Relaxed structures from a DFT study of the reaction P=O + H2O → P(OH)-OH of one molecule with one P=O bond in borophosphosilicate glass with three B and two P to 14 Si (modelled as Si28B6P4O75)

They can include metastable forms, forms that only their symmetry keeps from distorting, and reference structures, such as a clean host or a free molecule. Many lattices were held, and may come from another functional. Learned potentials proposed many of the starting structures, and made any amorphous part.

A cell of the film with the gas or its products, at a minimum along the reaction's path (6 B, 2 H, 76 O, 4 P and 28 Si atoms), relaxed in r2SCAN+rVV10:
116
Lattice="11.5217 0.0742 -0.0318 0.0749 11.6752 -0.374 -0.0308 -0.3733 11.58" pbc="T T T"
O 4.193 7.679 0.085
O 6.329 11.06 0.199
Si 7.2 0.691 0.339
Si 8.451 8.094 0.284
O 3.763 10.441 0.273
Si 0.263 0.655 0.389
O 1.942 3.46 0.445
Si 3.531 3.708 0.535
O 1.88 6.653 0.55
O 9.136 9.515 0.574
O 3.92 5.272 0.737
O 11.154 11.193 0.769
P 3.424 6.75 0.894
O 8.622 0.436 1.054
O 6.475 1.964 1.053
O 9.355 5.07 1.115
Si 5.055 10.771 1.16
Si 9.618 10.899 1.215
O 0.311 1.959 1.319
B 0.924 3.166 1.316
O 8.156 7.359 1.704
O 4.105 2.964 1.838
Si 5.314 1.975 2.178
O 0.529 4.053 2.272
Si 8.711 5.95 2.308
O 5.42 9.679 2.303
O 4.716 0.489 2.354
O 3.467 7.036 2.444
O 9.546 10.848 2.824
O 7.444 5.194 2.979
O 9.901 6.227 3.36
O 2.57 4.925 3.535
O 5.939 2.486 3.592
O 5.196 5.429 3.591
Si 1.223 4.091 3.724
B 6.491 5.841 3.724
Si 3.711 6.014 3.732
B 5.318 9.82 3.664
O 11.475 0.537 4.192
O 1.612 2.576 4.179
O 4.191 10.394 4.2
Si 10.415 11.109 4.153
O 6.835 6.905 4.495
O 6.328 9.439 4.486
O 11.065 9.715 4.675
O 0.218 4.763 4.776
Si 10.447 5.812 4.814
Si 1.04 1.326 5.042
O 7.101 0.929 5.087
P 5.964 1.996 5.06
O 3.529 6.877 5.119
O 8.749 8.614 5.105
O 4.63 1.22 5.239
Si 7.179 8.288 5.224
O 2.237 0.337 5.444
H 3.35 3.224 5.412
O 10.931 7.173 5.538
Si 3.761 -0.117 5.62
O 9.263 5.047 5.588
Si 10.28 8.645 5.613
O 9.402 -0.038 5.736
O 3.681 4.053 5.779
O 6.14 3.063 6.044
H 4.623 3.899 6.027
Si 8.299 1.017 6.235
O 8.887 2.505 6.194
O 0.342 1.931 6.359
O 5.365 5.844 6.643
P 4.15 6.656 6.556
Si 9.139 3.981 6.802
O 6.878 8.283 6.82
O 4.105 11.136 6.765
O 4.483 8.111 7.041
O 10.401 9.097 7.151
O 10.594 3.993 7.54
O 2.966 6.165 7.46
O 7.598 0.507 7.58
Si 0.357 2.966 7.588
O 1.677 3.841 7.608
B 5.798 8.067 7.619
O 7.999 4.522 7.777
Si 2.778 4.77 8.309
O 10.951 -0.186 8.447
Si 10.285 10.046 8.419
O 4.146 3.979 8.55
O 6.063 10.696 8.471
Si 4.577 -0.208 8.62
Si 7.526 11.401 8.61
O 4.802 1.393 8.71
O 8.742 10.334 8.804
O 9.407 1.778 8.863
O 0.387 1.998 8.938
O 5.881 7.876 8.944
P 10.678 1.161 9.214
Si 7.53 4.494 9.312
O 3.594 10.939 9.333
Si 4.94 2.854 9.385
O 6.474 3.297 9.555
O 11.117 9.422 9.642
O 2.185 5.18 9.766
O 6.832 5.876 9.756
B 6.61 7.215 9.883
O 0.515 7.218 10.009
B 0.686 8.563 9.965
O 8.882 4.301 10.189
O 1.913 9.09 10.217
O 7.355 0.598 10.348
Si 2.777 10.394 10.604
O 10.774 0.778 10.703
Si 1.097 5.893 10.709
O 4.221 2.731 10.829
O 7.115 7.925 10.941
O 11.361 4.983 10.969
O 9.459 6.762 11.062
Si 9.762 5.17 11.207
O 1.686 -0.101 11.434

A cell of the film after the reaction (6 B, 2 H, 76 O, 4 P and 28 Si atoms), relaxed in r2SCAN+rVV10:
116
Lattice="11.5217 0.0742 -0.0318 0.0749 11.6752 -0.374 -0.0308 -0.3733 11.58" pbc="T T T"
O 4.157 7.635 0.12
O 6.339 11.015 0.229
Si 8.441 8.07 0.293
O 3.779 10.385 0.261
Si 0.262 0.618 0.381
Si 7.18 0.662 0.35
O 1.869 3.459 0.438
Si 3.464 3.675 0.506
O 9.123 9.502 0.527
O 1.86 6.597 0.577
O 3.903 5.218 0.705
O 11.146 11.159 0.759
P 3.413 6.695 0.945
O 8.625 0.429 1.027
O 6.444 1.926 1.072
O 9.371 5.055 1.112
Si 5.053 10.709 1.172
Si 9.604 10.876 1.187
O 0.243 1.94 1.282
B 0.85 3.15 1.306
O 8.217 7.359 1.737
O 4.024 2.869 1.776
Si 5.247 1.924 2.158
O 0.438 4.007 2.28
Si 8.761 5.936 2.317
O 5.408 9.624 2.322
O 4.696 0.427 2.362
O 3.47 6.938 2.477
O 9.499 10.81 2.793
O 7.5 5.179 2.983
O 2.543 4.863 3.408
O 9.954 6.186 3.365
O 5.227 5.371 3.464
O 5.81 2.481 3.584
Si 1.209 4.046 3.699
B 6.491 5.814 3.66
B 5.307 9.795 3.681
Si 3.72 5.885 3.816
O 1.583 2.526 4.138
Si 10.333 11.123 4.133
O 11.388 0.55 4.167
O 4.207 10.431 4.197
O 6.767 6.851 4.507
O 6.312 9.411 4.509
O 11.002 9.761 4.707
O 0.26 4.745 4.797
Si 10.501 5.809 4.827
Si 0.994 1.3 5.006
O 3.665 7.055 5.024
O 8.74 8.531 5.031
P 5.78 2.083 5.072
O 6.941 1.071 5.214
Si 7.165 8.238 5.21
O 4.481 1.285 5.303
O 2.148 0.258 5.414
O 3.779 4.909 5.542
O 10.977 7.193 5.513
Si 3.688 -0.125 5.621
O 9.31 5.082 5.641
Si 10.248 8.63 5.592
O 9.265 0.006 5.659
H 4.424 4.173 5.668
O 5.854 3.264 5.953
O 8.812 2.555 6.221
Si 8.225 1.065 6.261
O 0.3 1.923 6.322
P 4.14 6.421 6.423
H 5.805 4.905 6.595
Si 9.161 4.005 6.841
O 5.561 5.825 6.836
O 6.925 8.229 6.816
O 4.035 11.112 6.763
O 4.57 7.862 7.008
O 10.292 9.056 7.14
O 3.008 6.117 7.489
O 7.596 0.527 7.624
Si 0.372 2.93 7.566
O 1.712 3.791 7.553
O 10.613 3.972 7.578
B 5.833 7.954 7.6
O 7.983 4.532 7.794
O 10.974 11.451 8.01
Si 2.748 4.741 8.333
Si 10.241 10.014 8.405
O 6.036 10.673 8.437
O 4.132 3.938 8.478
Si 4.546 -0.237 8.604
Si 7.491 11.377 8.623
O 4.789 1.366 8.673
O 8.713 10.322 8.833
O 9.431 1.785 8.875
O 0.417 1.932 8.895
O 5.943 7.872 8.944
P 10.689 1.117 9.181
Si 7.505 4.471 9.339
O 3.583 10.936 9.345
Si 4.903 2.82 9.361
O 6.439 3.271 9.528
O 11.105 9.385 9.603
O 2.151 5.124 9.777
O 6.79 5.837 9.789
B 6.591 7.187 9.913
O 0.524 7.196 10.022
B 0.678 8.543 9.953
O 8.856 4.262 10.203
O 1.893 9.091 10.207
O 7.298 0.577 10.356
Si 2.778 10.371 10.615
O 10.809 0.691 10.652
Si 1.087 5.869 10.736
O 4.137 2.709 10.777
O 11.34 4.962 10.948
O 9.427 6.736 11.041
O 7.068 7.868 11.003
Si 9.748 5.15 11.199
O 1.71 -0.121 11.488

A cell of the film with the gas or its products, at a minimum along the reaction's path (6 B, 2 H, 76 O, 4 P and 28 Si atoms), relaxed in r2SCAN+rVV10:
116
Lattice="11.586 -0.1033 0.2494 -0.1051 11.793 0.2544 0.2481 0.2535 11.7058" pbc="T T T"
O 0.003 9.698 0.429
O 8.342 1.21 0.47
Si 7.238 2.412 0.462
Si 1.863 6.944 0.715
O 2.159 8.588 0.81
O 0.268 6.745 0.861
O 5.85 1.805 1.071
O 9.579 8.028 1.076
O 1.911 11.059 1.098
Si 5.432 10.328 1.204
B 5.968 7.666 1.344
O 7.025 10.658 1.266
O 7.738 3.65 1.352
O 5.2 8.783 1.599
O 0.087 0.975 1.68
O 9.563 5.468 1.816
Si 10.401 6.816 1.789
O 2.678 6.25 1.931
Si 1.413 0.158 2.08
O 4.755 11.334 2.285
Si 5.511 0.988 2.427
O 2.564 1.202 2.417
O 9.992 2.881 2.381
Si 8.921 4.093 2.359
O 6.153 6.798 2.382
O 9.365 0.266 2.927
Si 10.496 1.441 2.885
O 6.851 0.829 3.276
O 10.68 7.364 3.32
O 4.557 1.838 3.422
B 3.202 1.756 3.477
O 0.956 10.939 3.539
Si 2.708 6.254 3.55
O 8.28 4.328 3.817
Si 5.694 7.067 3.931
Si 8.13 0.195 3.974
O 1.408 7.179 3.974
O 4.086 6.891 4.077
O 2.506 4.818 4.222
O 10.978 1.613 4.444
P 11.484 6.623 4.444
O 6.037 8.563 4.393
O 2.536 2.255 4.546
O 11.259 5.185 4.485
O 7.758 10.48 4.727
O 6.532 6.053 4.848
B 1.463 10.634 4.767
O 2.742 10.999 5.077
O 8.513 1.137 5.236
Si 7.539 4.832 5.152
Si 2.804 3.664 5.304
Si 6.512 9.707 5.407
O 0.636 9.984 5.635
O 5.317 10.789 5.623
Si 9.975 1.611 5.72
O 11.094 7.433 5.706
O 6.698 3.605 5.773
O 4.339 3.862 5.763
B 5.468 3.196 6.174
O 8.65 5.275 6.264
Si 3.832 10.751 6.266
Si 0.339 8.593 6.378
O 9.934 3.008 6.474
O 1.802 3.633 6.577
O 10.482 0.48 6.792
O 1.722 7.916 6.812
O 6.958 9.036 6.809
O 3.66 9.291 6.904
O 5.4 2.099 6.975
Si 9.393 4.271 7.309
B 2.907 8.283 7.408
O 3.642 11.887 7.383
O 0.885 1.34 7.718
O 10.902 8.729 7.833
Si 1.695 2.755 7.932
Si 4.363 1.346 7.952
O 10.715 4.927 8.013
P 11.015 0.734 8.247
O 3.152 2.305 8.43
O 8.321 3.858 8.43
Si 7.221 9.333 8.369
O 3.361 7.606 8.478
O 8.69 10.023 8.528
O 1.109 5.952 8.775
O 5.775 4.461 8.936
Si 10.214 9.705 8.89
O 6.063 10.326 8.902
O 0.795 3.559 9.008
O 11.115 11.06 9.009
O 10.191 1.559 9.115
O 3.511 5.232 9.127
O 7.237 7.991 9.248
O 5.158 0.862 9.262
P 11.584 4.813 9.325
B 4.829 5.36 9.392
Si 2.503 6.56 9.425
Si 7.28 4.271 9.571
H 0.359 8.08 9.731
O 1.323 8.155 9.653
H 1.662 9.093 9.855
O 5.251 6.448 10.146
Si 5.9 11.421 10.083
O 7.716 5.667 10.294
O 10.363 8.947 10.324
Si 6.761 6.968 10.402
O 2.143 10.366 10.488
O 7.405 11.825 10.535
O 10.846 4.989 10.566
O 7.178 3.108 10.667
O 2.641 6.574 11.06
O 5.149 10.83 11.399
O 6.792 7.718 11.831
Si 10.34 9.492 11.851
P 1.777 10.131 11.894
O 9.563 10.883 11.855
Si 8.213 11.748 11.937

A cell of the film with the gas or its products, at a minimum along the reaction's path (6 B, 2 H, 76 O, 4 P and 28 Si atoms), relaxed in r2SCAN+rVV10:
116
Lattice="11.586 -0.1033 0.2494 -0.1051 11.793 0.2544 0.2481 0.2535 11.7058" pbc="T T T"
O -0.05 9.76 0.309
O 8.387 1.202 0.457
Si 7.295 2.408 0.451
Si 1.899 6.963 0.673
O 2.262 8.578 0.691
O 0.302 6.766 0.837
O 5.904 1.793 1.038
O 1.834 10.862 1.02
O 9.588 8.005 1.108
Si 5.407 10.336 1.216
O 7.797 3.638 1.346
B 5.946 7.664 1.346
O 6.994 10.695 1.288
O 5.207 8.789 1.622
O 9.637 5.429 1.817
Si 10.444 6.798 1.79
O 11.593 0.691 1.922
O 2.695 6.286 1.918
Si 1.247 11.729 2.233
O 4.741 11.354 2.286
O 2.47 1.018 2.367
Si 5.475 1.025 2.398
O 10.049 2.831 2.377
Si 8.99 4.053 2.357
O 6.143 6.782 2.369
O 9.249 0.287 2.949
Si 10.48 1.358 2.877
O 4.43 1.912 3.249
O 10.727 7.317 3.329
O 6.741 0.913 3.376
B 3.087 1.688 3.354
Si 2.728 6.221 3.533
O 0.916 10.763 3.5
O 8.325 4.283 3.809
Si 5.707 7.038 3.926
Si 8.042 0.257 4.025
O 1.431 7.116 4.029
O 2.532 4.755 4.143
O 4.103 6.842 4.094
O 10.969 1.525 4.438
O 2.443 2.187 4.446
O 6.047 8.533 4.396
O 11.282 5.114 4.467
P 11.505 6.553 4.453
B 1.384 10.528 4.746
O 6.568 6.023 4.822
O 7.649 10.547 4.781
Si 7.565 4.794 5.128
O 2.646 10.913 5.114
Si 2.787 3.575 5.208
O 8.5 1.18 5.283
Si 6.447 9.69 5.426
O 0.547 9.901 5.632
Si 9.995 1.595 5.729
O 4.327 3.738 5.679
O 11.077 7.326 5.727
O 5.19 10.684 5.672
O 6.699 3.585 5.752
B 5.474 3.139 6.13
O 8.679 5.244 6.237
Si 3.714 10.722 6.32
Si 0.26 8.527 6.399
O 10.038 3.005 6.477
O 1.799 3.573 6.5
O 10.483 0.468 6.816
O 6.915 9.017 6.821
O 1.634 7.878 6.916
O 5.428 2.066 6.97
O 3.679 0.131 7.124
O 3.487 9.354 7.136
Si 9.484 4.289 7.274
B 2.765 8.292 7.563
O 0.886 1.322 7.765
O 10.814 8.666 7.842
Si 4.357 1.355 7.943
Si 1.697 2.747 7.887
O 10.799 5.011 7.957
P 11.015 0.696 8.274
O 3.16 2.339 8.402
O 8.463 3.874 8.441
Si 7.196 9.348 8.37
O 8.659 10.05 8.513
O 3.213 7.615 8.644
O 0.853 3.638 8.944
O 5.904 4.424 8.867
O 1.103 6.063 8.942
Si 10.167 9.669 8.897
O 6.037 10.339 8.903
O 3.614 5.107 9.04
O 11.121 11.003 9.003
O 10.198 1.504 9.164
O 5.123 0.858 9.264
P 11.585 4.85 9.318
B 4.943 5.281 9.32
O 7.22 8.008 9.251
Si 2.628 6.347 9.459
Si 7.397 4.272 9.558
H 2.343 10.509 9.646
O 5.281 6.384 10.08
Si 5.879 11.428 10.093
H 0.489 8.603 10.18
O 7.758 5.688 10.283
O 1.414 8.865 10.306
O 10.251 8.897 10.322
Si 6.771 6.963 10.39
O 10.773 4.917 10.519
O 2.412 10.923 10.521
O 7.374 11.855 10.542
O 7.252 3.121 10.655
O 2.654 6.468 11.059
O 5.148 10.807 11.4
P 1.724 9.975 11.601
O 6.736 7.704 11.816
Si 10.285 9.467 11.844
O 9.492 10.84 11.843
Si 8.186 11.751 11.941

A cell of the film after the reaction (6 B, 2 H, 76 O, 4 P and 28 Si atoms), relaxed in r2SCAN+rVV10:
116
Lattice="11.586 -0.1033 0.2494 -0.1051 11.793 0.2544 0.2481 0.2535 11.7058" pbc="T T T"
Si 7.257 2.428 0.448
O -0.025 9.806 0.407
O 8.363 1.24 0.455
Si 1.865 6.943 0.721
O 2.245 8.551 0.778
O 0.281 6.74 0.92
O 5.87 1.819 1.05
O 1.879 10.863 1.126
O 9.606 8.053 1.157
Si 5.446 10.348 1.206
O 7.766 3.664 1.329
B 5.933 7.663 1.321
O 7.026 10.709 1.279
O 5.225 8.806 1.606
O 0.035 0.829 1.688
O 9.582 5.459 1.821
Si 10.41 6.818 1.831
O 2.695 6.221 1.918
O 10.033 2.843 2.333
Si 8.968 4.061 2.338
O 6.102 6.764 2.333
O 4.754 11.361 2.264
Si 1.239 11.738 2.313
Si 5.48 1.028 2.407
O 2.478 1.008 2.453
O 9.269 0.288 2.929
Si 10.477 1.385 2.863
O 4.452 1.89 3.305
O 6.767 0.908 3.35
B 3.112 1.665 3.435
O 10.671 7.29 3.393
Si 2.713 6.175 3.535
O 0.853 10.792 3.576
O 8.32 4.246 3.806
Si 5.687 7.007 3.898
Si 8.057 0.227 3.997
O 1.403 7.064 4.004
O 4.086 6.805 4.091
O 2.523 4.713 4.159
O 10.949 1.57 4.426
O 6.027 8.5 4.368
O 2.486 2.15 4.543
O 11.264 5.056 4.454
P 11.483 6.496 4.469
O 7.646 10.506 4.709
O 6.56 5.994 4.785
B 1.346 10.486 4.797
Si 7.56 4.775 5.117
O 2.624 10.834 5.149
O 8.5 1.11 5.285
Si 2.798 3.569 5.257
Si 6.45 9.661 5.383
O 5.2 10.666 5.631
Si 9.983 1.568 5.725
O 4.334 3.767 5.728
O 0.516 9.826 5.665
O 6.702 3.567 5.753
O 11.095 7.231 5.78
B 5.478 3.139 6.15
O 8.664 5.229 6.235
Si 3.739 10.68 6.315
Si 0.303 8.434 6.427
O 9.979 2.968 6.49
O 1.807 3.585 6.545
O 10.521 0.441 6.784
O 1.742 7.811 6.802
O 6.927 8.993 6.777
O 5.43 2.062 6.984
O 3.579 9.295 7.131
Si 9.437 4.255 7.28
O 3.605 11.896 7.355
B 2.785 8.287 7.543
O 0.899 1.303 7.754
Si 4.364 1.323 7.937
Si 1.698 2.724 7.91
O 10.759 4.945 7.977
O 10.962 8.542 7.956
P 11.037 0.643 8.251
Si 7.277 9.332 8.311
O 3.163 2.298 8.424
O 8.396 3.855 8.436
O 8.765 9.975 8.383
O 3.035 7.736 8.768
O 5.844 4.445 8.859
O 1.038 6.033 8.941
Si 10.242 9.601 8.916
O 6.142 10.347 8.865
O 0.85 3.605 8.974
O 3.573 5.185 8.988
O 11.172 10.956 8.962
O 10.206 1.437 9.143
O 7.267 8.007 9.219
O 5.136 0.818 9.258
P 11.544 4.796 9.336
B 4.907 5.344 9.275
Si 2.541 6.352 9.475
Si 7.335 4.268 9.551
H 2.037 8.912 9.795
O 5.258 6.463 9.998
Si 5.959 11.418 10.062
O 7.709 5.677 10.276
Si 6.765 6.985 10.353
O 10.15 8.939 10.374
O 1.302 8.971 10.425
O 10.737 4.844 10.54
O 7.445 11.844 10.529
O 7.179 3.12 10.65
O 2.533 10.851 10.597
H 3.057 11.545 11.026
O 2.586 6.48 11.069
O 5.199 10.828 11.378
P 1.739 9.975 11.68
O 6.714 7.711 11.786
Si 10.327 9.498 11.871
O 9.567 10.904 11.919
Si 8.236 11.771 11.948

A cell of the film with the gas or its products, at a minimum along the reaction's path (6 B, 2 H, 76 O, 4 P and 28 Si atoms), relaxed in r2SCAN+rVV10:
116
Lattice="11.787 -0.1262 0.1582 -0.1263 11.8653 0.0899 0.1592 0.0905 11.5547" pbc="T T T"
Si 4.014 11.636 0.219
Si 10.988 9.507 0.263
Si 5.295 2.641 0.44
O 9.777 10.533 0.532
O 4.958 1.087 0.583
O 8.351 0.729 0.827
O 1.798 3.647 0.948
O 8.55 3.088 1.112
Si 5.895 7.257 1.333
O 3.976 10.599 1.452
B 8.623 1.802 1.6
O 4.797 8.379 1.639
O 11.326 8.66 1.586
O 7.37 7.78 1.722
O 5.704 3.39 1.843
O 0.055 0.164 1.949
O 5.633 5.885 2.175
B 4.305 9.522 2.208
O 3.599 4.64 2.28
P 2.486 3.49 2.363
H 0.147 1.874 2.486
O 3.022 2.158 2.604
B 8.277 7.454 2.687
P 5.122 4.539 2.751
O 8.991 1.652 2.908
H 10.545 2.462 2.907
B 11.555 8.634 2.91
O 11.508 2.562 3.009
O 8.55 6.164 2.987
O 1.56 4.1 3.407
O 0.102 7.607 3.364
O 8.893 8.483 3.375
O 4.099 9.575 3.568
O 8.154 11.01 3.606
P 11.676 11.336 3.551
O 10.452 4.518 3.704
O 11.499 9.799 3.691
Si 9.056 0.463 4.023
Si 0.095 4.143 4.186
O 5.342 4.333 4.164
O 1.181 11.767 4.183
O 10.622 0.055 4.322
Si 9.306 5.504 4.268
O 6.533 8.983 4.261
Si 8.051 9.533 4.27
Si 5.082 9.402 4.84
O 0.546 5.551 4.999
Si 11.655 6.868 5.023
O 8.228 4.693 5.137
O 10.045 6.643 5.166
O 8.443 1.056 5.353
O 3.333 0.551 5.636
O 11.616 2.996 5.597
O 5.253 10.784 5.643
Si 1.71 11.826 5.733
O 8.576 9.689 5.792
O 0.392 8.065 5.931
O 4.58 8.289 5.884
O 5.881 1.385 6.089
Si 4.778 0.228 6.286
O 1.661 10.344 6.35
O 0.827 0.913 6.426
Si 7.434 1.429 6.555
Si 7.754 4.452 6.657
Si 0.464 2.455 6.751
O 6.255 5.014 6.859
Si 1.202 8.94 7.002
B 8.501 9.051 7.004
O 7.802 2.897 7.051
O 1.836 3.221 7.118
O 8.435 7.7 7.087
Si 4.122 8.118 7.428
O 2.518 8.144 7.468
O 7.666 0.347 7.727
O 8.768 5.201 7.664
O 4.627 6.723 8.002
O 4.463 11.844 7.963
O 4.04 4.167 8.085
Si 5.236 5.242 8.071
O 11.314 2.277 8.241
O 8.488 9.764 8.159
Si 2.457 4.014 8.348
Si 8.942 6.678 8.251
O 0.241 9.134 8.29
O 4.729 9.282 8.388
O 10.139 11.771 8.412
O 1.731 5.47 8.532
Si 8.598 11.303 8.619
O 10.483 6.896 8.653
Si 4.2 10.666 9.038
Si 11.19 0.949 9.173
O 0.906 0.538 9.298
O 2.602 10.534 9.302
O 6.047 5.125 9.471
Si 11.478 7.866 9.467
O 8.015 6.901 9.567
B 1.73 6.11 9.745
O 2.221 3.25 9.789
O 0.933 7.181 9.968
O 9.068 3.379 10.111
O 8.249 11.382 10.198
Si 1.652 11.405 10.297
Si 6.95 6.059 10.414
O 4.884 11.038 10.465
O 10.488 1.025 10.641
O 10.664 8.57 10.665
O 2.533 5.624 10.774
O 6.812 2.792 11.09
Si 2.756 4.041 11.101
O 0.706 10.43 11.144
O 2.799 0.298 11.23
P 8.165 3.581 11.226
Si 9.371 0.023 11.275
O 4.299 3.615 11.316
O 6.021 7.019 11.311
O 7.727 5.066 11.481

A cell of the film with the gas or its products, at a minimum along the reaction's path (6 B, 2 H, 76 O, 4 P and 28 Si atoms), relaxed in r2SCAN+rVV10:
116
Lattice="11.787 -0.1262 0.1582 -0.1263 11.8653 0.0899 0.1592 0.0905 11.5547" pbc="T T T"
Si 3.951 11.665 0.212
Si 10.928 9.513 0.271
Si 5.231 2.695 0.494
O 9.723 10.559 0.508
O 4.836 1.151 0.585
O 8.434 0.857 0.8
O 1.725 3.598 0.896
O 8.527 3.203 1.163
H 0.527 0.49 1.345
Si 5.821 7.29 1.328
O 3.918 10.654 1.463
B 8.667 1.907 1.632
O 4.748 8.439 1.617
O 11.294 8.683 1.586
O 7.298 7.747 1.764
O 0.111 11.517 1.828
O 5.537 3.416 1.94
O 5.451 5.912 2.128
B 4.254 9.568 2.21
P 2.327 3.519 2.343
O 3.4 4.685 2.36
O 2.908 2.211 2.66
B 8.243 7.469 2.708
P 4.959 4.605 2.792
O 8.974 1.725 2.927
B 11.498 8.801 2.925
O 8.601 6.187 2.976
H 1.411 1.521 3.099
O 0.442 1.415 3.242
O 1.216 3.999 3.261
O 0.107 7.774 3.397
O 8.82 8.509 3.397
P -0.037 11.665 3.416
O 4.055 9.611 3.567
O 8.062 11.07 3.586
O 11.316 9.937 3.651
O 10.504 4.534 3.76
Si 9.02 0.509 3.994
O 5.175 4.477 4.214
O 10.543 0.044 4.263
Si 9.333 5.542 4.271
O 6.48 9.023 4.272
Si 7.993 9.598 4.261
O 1.282 11.356 4.254
Si 0.11 4.407 4.38
Si 5.032 9.444 4.845
O 0.681 5.787 5.019
Si 11.664 7.074 5.044
O 8.231 4.754 5.13
O 10.088 6.668 5.185
O 8.403 1.077 5.342
O 3.309 0.62 5.661
O 11.63 3.193 5.688
O 5.204 10.824 5.65
O 8.507 9.759 5.79
Si 1.721 11.799 5.751
O 4.503 8.333 5.882
O 0.352 8.254 5.985
O 5.849 1.432 6.103
O 0.757 0.954 6.245
Si 4.751 0.272 6.303
Si 7.413 1.466 6.54
Si 7.745 4.489 6.645
O 1.749 10.444 6.617
Si 0.484 2.463 6.73
O 6.242 5.042 6.843
O 7.796 2.936 7.029
B 8.439 9.108 6.991
O 1.893 3.154 7.11
O 8.375 7.752 7.057
Si 1.204 9.016 7.117
Si 4.094 8.141 7.437
O 2.488 8.132 7.529
O 7.638 0.394 7.722
O 8.738 5.249 7.662
O 4.618 6.745 7.99
O 4.439 11.87 7.981
O 4.044 4.186 8.083
Si 5.232 5.269 8.062
O 11.347 2.268 8.223
Si 8.886 6.739 8.226
O 8.436 9.804 8.161
Si 2.468 3.992 8.335
O 0.227 9.171 8.394
O 4.746 9.298 8.383
O 10.12 11.785 8.377
O 1.687 5.422 8.512
O 10.429 6.959 8.613
Si 8.571 11.348 8.605
Si 4.211 10.674 9.042
Si 11.217 0.923 9.126
O 0.94 0.491 9.178
O 2.627 10.466 9.328
O 6.033 5.153 9.467
O 7.964 6.963 9.544
Si 11.409 7.874 9.5
B 1.657 6.079 9.719
O 2.244 3.22 9.774
O 0.844 7.127 9.951
O 9.007 3.362 10.15
Si 1.623 11.351 10.235
O 8.242 11.482 10.184
Si 6.92 6.11 10.406
O 4.864 11.084 10.477
O 10.579 1.006 10.621
O 10.582 8.533 10.711
O 2.462 5.617 10.759
O 0.615 10.411 11.031
Si 2.722 4.048 11.079
O 2.713 0.273 11.218
O 6.766 2.855 11.194
Si 9.385 0.085 11.258
P 8.133 3.634 11.275
O 5.983 7.066 11.302
O 4.268 3.705 11.359
O 7.711 5.133 11.473

A cell of the film after the reaction (6 B, 2 H, 76 O, 4 P and 28 Si atoms), relaxed in r2SCAN+rVV10:
116
Lattice="11.787 -0.1262 0.1582 -0.1263 11.8653 0.0899 0.1592 0.0905 11.5547" pbc="T T T"
Si 11.026 9.568 0.28
Si 4.011 11.555 0.3
O 4.927 1.038 0.634
Si 5.099 2.615 0.578
O 9.908 10.685 0.628
O 8.424 0.892 0.832
O 1.563 3.855 0.98
H 1.746 9.684 1.009
O 8.366 3.231 1.285
Si 5.252 7.189 1.347
O 4.066 8.204 1.568
O 11.41 8.707 1.56
O 3.902 10.593 1.556
B 8.644 1.933 1.679
O 4.717 5.643 1.673
O 0.629 0.289 1.945
H 1.458 0.914 1.927
O 1.907 9.326 1.9
O 5.283 3.256 2.086
O 2.542 1.895 2.197
O 6.55 7.467 2.246
B 3.483 9.366 2.199
P 2.056 3.277 2.348
B 0.549 8.918 2.477
P 4.726 4.552 2.776
O 9.088 1.728 2.943
O 3.138 4.253 2.916
O 8.406 6.119 2.904
B 7.749 7.317 2.855
O 0.883 3.41 3.331
O 0.659 7.764 3.252
O 0.05 10.082 3.41
P 0.237 11.572 3.427
O 8.345 8.385 3.469
O 3.614 9.373 3.628
O 8.491 10.987 3.562
O 10.363 4.488 3.692
Si 9.269 0.497 3.974
O 6.201 9.762 3.986
O 10.898 0.242 4.129
O 5.322 4.874 4.053
O 1.567 0.125 4.204
Si 9.302 5.639 4.164
Si 7.784 9.686 4.221
Si 11.722 4.18 4.502
Si 0.07 7.187 4.618
Si 4.774 9.566 4.706
O 0.692 5.666 4.779
O 10.239 6.822 4.789
O 8.29 5.021 5.246
O 8.633 0.924 5.372
O 4.558 10.87 5.627
Si 1.832 0.203 5.83
O 11.364 3.269 5.787
O 0.447 8.163 5.842
O 4.841 8.363 5.81
O 8.12 9.687 5.808
O 6.008 1.245 6.033
O 3.238 0.952 6.109
Si 4.722 0.334 6.42
O 0.658 1.138 6.383
O 1.535 10.566 6.447
Si 7.567 1.403 6.499
Si 7.785 4.522 6.686
Si 0.324 2.643 6.846
O 7.909 2.928 6.825
O 6.24 4.922 6.942
Si 1.23 9.05 6.933
B 8.345 9.076 7.009
O 8.431 7.721 7.121
O 1.692 3.442 7.152
Si 4.232 8.204 7.303
O 2.628 8.333 7.259
O 7.796 0.467 7.791
O 8.712 5.23 7.806
O 4.609 6.763 7.872
O 4.801 0.024 8.007
O 3.972 4.236 8.137
Si 5.197 5.292 8.097
O 8.495 9.82 8.145
O 0.287 9.12 8.247
Si 8.887 6.734 8.343
O 11.252 2.372 8.365
Si 2.382 4.176 8.388
O 4.816 9.297 8.368
O 10.222 11.77 8.465
O 1.738 5.669 8.579
O 10.434 6.946 8.743
Si 8.665 11.337 8.662
Si 4.302 10.655 9.081
Si 11.233 0.986 9.213
O 2.676 10.572 9.24
O 0.97 0.586 9.256
O 5.926 5.268 9.546
Si 11.451 7.954 9.477
O 7.93 6.995 9.633
O 2.072 3.411 9.817
B 1.713 6.265 9.816
O 0.889 7.305 10.065
Si 1.718 11.431 10.233
O 8.88 3.44 10.284
O 8.35 11.414 10.253
Si 6.827 6.207 10.5
O 10.626 8.748 10.617
O 4.902 10.932 10.563
O 10.572 1.1 10.684
O 2.507 5.744 10.837
O 0.782 10.455 11.114
O 2.837 0.298 11.2
Si 2.616 4.153 11.153
Si 9.44 0.124 11.332
O 6.618 2.956 11.289
P 7.988 3.71 11.395
O 5.903 7.212 11.353
O 4.076 3.564 11.458
O 7.573 5.211 11.593
